Relaxed structures: I-42d ZnCN2(110) on I-42d CuGaSe2(101)

1 cell of ZnCN2(110) on 1 of CuGaSe2(101), with [001] along [010]; the film is strained by +2.7% and +0.7% in the plane and −2.8% along its normal. The learned potential PET-MAD placed the film on the substrate, for up to three pairs of terminations. DFT then relaxed up to 6 Å on each side of the interface, with the rest of the substrate held and the rest of the film rigid, and the same atoms of each slab alone.

The interface (12 C, 10 Cu, 10 Ga, 24 N, 20 Se and 12 Zn atoms), relaxed in r2SCAN+rVV10:
88
Lattice="5.5943 0 0 2.7971 6.1885 0 0 0 56" pbc="T T F"
Se 3.815 1.667 7.245
Cu 5.514 0.382 7.936
Cu 5.272 2.949 8.531
Se 4.3 5.226 8.828
Ga 2.882 1.01 9.337
Se 1.42 2.841 10.082
Ga 2.802 4.752 10.678
Se 4.192 0.419 11.317
Cu 5.589 2.265 11.92
Se 4.217 4.126 12.544
Cu 5.594 5.989 13.168
Se 1.399 1.654 13.772
Ga 2.797 3.527 14.415
Se 6.971 5.39 15.039
Ga 5.594 1.065 15.663
Se 4.196 2.938 16.306
Cu 5.594 4.791 16.91
Se 1.42 0.466 17.534
Cu 2.797 2.329 18.158
Se 6.993 4.183 18.762
Ga 2.797 6.055 19.405
Se 4.174 1.73 20.029
Ga 5.594 3.593 20.653
Se 4.196 5.466 21.296
Cu 2.797 1.131 21.901
Se 1.42 2.994 22.524
Cu 2.797 4.858 23.148
Se 4.196 0.523 23.753
Ga 5.594 2.396 24.396
Se 4.174 4.259 25.02
Ga 5.594 6.122 25.643
Se 1.408 1.806 26.29
Cu 2.821 3.65 26.913
Se 7.021 5.527 27.487
Cu 5.669 1.147 28.164
Se 4.253 3.007 28.745
Ga 5.549 4.974 29.325
Se 1.343 0.577 30.111
Ga 2.771 2.43 30.553
Se 7.217 4.521 30.992
N 3.432 1.904 32.391
C 4.588 2.049 32.81
Zn 6.156 4.291 33.145
N 5.715 2.26 33.226
Zn 1.843 1.218 33.475
N 4.511 5.377 33.481
C 3.375 5.023 33.801
N 2.245 4.731 34.169
N 2.167 1.534 35.488
C 3.291 1.241 35.879
Zn 7.498 5.064 36.118
N 4.418 0.89 36.226
N 5.864 3.954 36.405
Zn 6.102 1.934 36.525
C 4.731 4.331 36.695
N 3.606 4.657 37.048
N 0.795 1.667 38.54
C 1.925 1.986 38.899
Zn 3.311 4.377 39.018
N 3.058 2.358 39.203
N 7.253 5.452 39.341
Zn 4.71 1.283 39.525
C 6.12 5.08 39.645
N 4.991 4.762 40.004
N 4.991 1.487 41.527
C 6.121 1.169 41.886
Zn 4.71 4.968 42.005
N 1.66 0.798 42.191
N 3.058 3.892 42.326
Zn 3.312 1.873 42.511
C 7.519 4.264 42.63
N 6.39 4.582 42.99
N 3.602 1.661 44.512
C 4.718 1.962 44.897
Zn 6.094 4.344 44.978
N 5.845 2.317 45.241
N 4.435 5.401 45.265
Zn 1.917 1.193 45.432
C 3.293 5.066 45.574
N 7.755 4.797 45.932
N 2.163 1.488 47.43
C 3.296 1.253 47.81
Zn 6.002 2.103 47.987
Zn 7.5 5.075 47.996
N 4.445 0.934 48.099
N 5.909 3.987 48.336
C 4.733 4.384 48.542
N 3.617 4.729 48.763

The strained slab of I-42d ZnCN2(110) alone (12 C, 24 N and 12 Zn atoms), relaxed in r2SCAN+rVV10:
48
Lattice="5.5943 0 0 2.7971 6.1885 0 0 0 30.24" pbc="T T F"
N 3.638 1.523 7.096
C 4.749 1.866 7.342
N 5.926 2.269 7.561
N 4.474 5.328 7.798
Zn 1.927 1.185 7.868
Zn 6.026 4.153 7.901
C 3.323 5.002 8.082
N 2.185 4.761 8.447
N 2.179 1.467 9.947
C 3.308 1.198 10.315
Zn 7.531 5.07 10.449
N 4.453 0.859 10.626
N 5.867 3.945 10.651
Zn 6.109 1.915 10.882
C 4.74 4.309 10.995
N 3.623 4.615 11.38
N 0.814 1.679 12.895
C 1.943 1.998 13.254
Zn 3.33 4.389 13.373
N 3.076 2.37 13.558
N 7.272 5.464 13.696
Zn 4.729 1.295 13.88
C 6.139 5.092 14
N 5.01 4.774 14.359
N 5.01 1.499 15.882
C 0.545 1.181 16.242
Zn 4.729 4.98 16.361
N 1.679 0.81 16.547
N 3.077 3.904 16.681
Zn 3.331 1.885 16.867
C 1.944 4.276 16.985
N 6.409 4.594 17.345
N 3.621 1.673 18.867
C 4.737 1.974 19.252
Zn 6.112 4.356 19.334
N 5.864 2.329 19.596
N 4.454 5.413 19.621
Zn 1.936 1.205 19.787
C 3.312 5.078 19.929
N 2.18 4.809 20.287
N 2.182 1.5 21.786
C 3.315 1.265 22.166
Zn 6.021 2.115 22.343
Zn 7.519 5.087 22.351
N 4.463 0.946 22.455
N 5.928 3.999 22.692
C 4.752 4.396 22.898
N 3.636 4.741 23.118

The interface (12 C, 10 Cu, 10 Ga, 24 N, 20 Se and 12 Zn atoms), relaxed in r2SCAN+rVV10:
88
Lattice="5.5943 0 0 2.7971 6.1885 0 0 0 56" pbc="T T F"
Se 4.212 5.305 7.314
Se 6.908 2.914 8.325
Ga 2.404 0.838 8.503
Ga 2.785 4.657 9.099
Se 4.281 0.423 9.878
Cu 5.707 2.336 10.319
Se 4.198 4.105 11.016
Cu 5.562 5.978 11.632
Se 1.393 1.666 12.25
Ga 2.797 3.527 12.891
Se 6.971 5.39 13.515
Ga 5.594 1.065 14.139
Se 4.196 2.938 14.782
Cu 5.594 4.791 15.386
Se 1.42 0.466 16.01
Cu 2.797 2.329 16.634
Se 6.993 4.183 17.238
Ga 2.797 6.055 17.881
Se 4.174 1.73 18.505
Ga 5.594 3.593 19.129
Se 4.196 5.466 19.772
Cu 2.797 1.131 20.376
Se 1.42 2.994 21
Cu 2.797 4.858 21.624
Se 4.196 0.523 22.228
Ga 5.594 2.396 22.871
Se 4.174 4.259 23.495
Ga 5.594 6.122 24.119
Se 1.399 1.806 24.762
Cu 2.797 3.66 25.367
Se 7.014 5.523 25.99
Cu 5.664 1.134 26.648
Se 4.259 3.021 27.134
Ga 5.585 4.916 27.855
Se 1.372 0.559 28.581
Ga 2.85 2.452 28.985
Se 7.129 4.372 29.653
Cu 0.076 0.025 30.557
Se 4.14 1.87 30.886
Cu 6.086 3.053 31.218
N 3.224 5.503 32.447
C 4.347 5.718 32.873
Zn 3.013 1.808 33.024
N 6.897 2.939 33.155
N 5.478 6.018 33.273
Zn 7.18 5.007 33.423
C 5.792 2.566 33.614
N 4.713 2.255 34.08
N 7.462 5.133 35.459
C 2.995 4.856 35.847
Zn 4.407 2.514 36.056
N 4.127 4.518 36.188
N 2.769 1.411 36.323
Zn 5.8 5.575 36.456
C 1.634 1.775 36.619
N 6.1 2.085 36.975
N 6.09 5.31 38.474
C 7.219 5.629 38.834
Zn 5.808 1.831 38.953
N 2.758 6 39.137
N 4.156 2.906 39.276
Zn 4.41 4.925 39.46
C 3.023 2.534 39.579
N 1.894 2.216 39.939
N 4.691 5.13 41.461
C 5.82 4.811 41.821
Zn 1.613 2.422 41.94
N 6.954 4.441 42.126
N 5.555 1.346 42.261
Zn 3.012 5.516 42.446
C 4.422 1.718 42.565
N 3.293 2.036 42.924
N 3.302 5.303 44.447
C 4.418 5.604 44.831
Zn 2.996 1.798 44.913
N 1.338 2.855 45.2
N 5.545 5.96 45.175
Zn 7.212 4.836 45.367
C 5.79 2.52 45.508
N 4.658 2.251 45.866
N 7.457 5.131 47.365
C 2.996 4.896 47.745
Zn 4.403 2.529 47.93
Zn 5.702 5.745 47.922
N 4.144 4.576 48.034
N 2.812 1.441 48.271
C 1.636 1.839 48.477
N 6.114 2.183 48.697
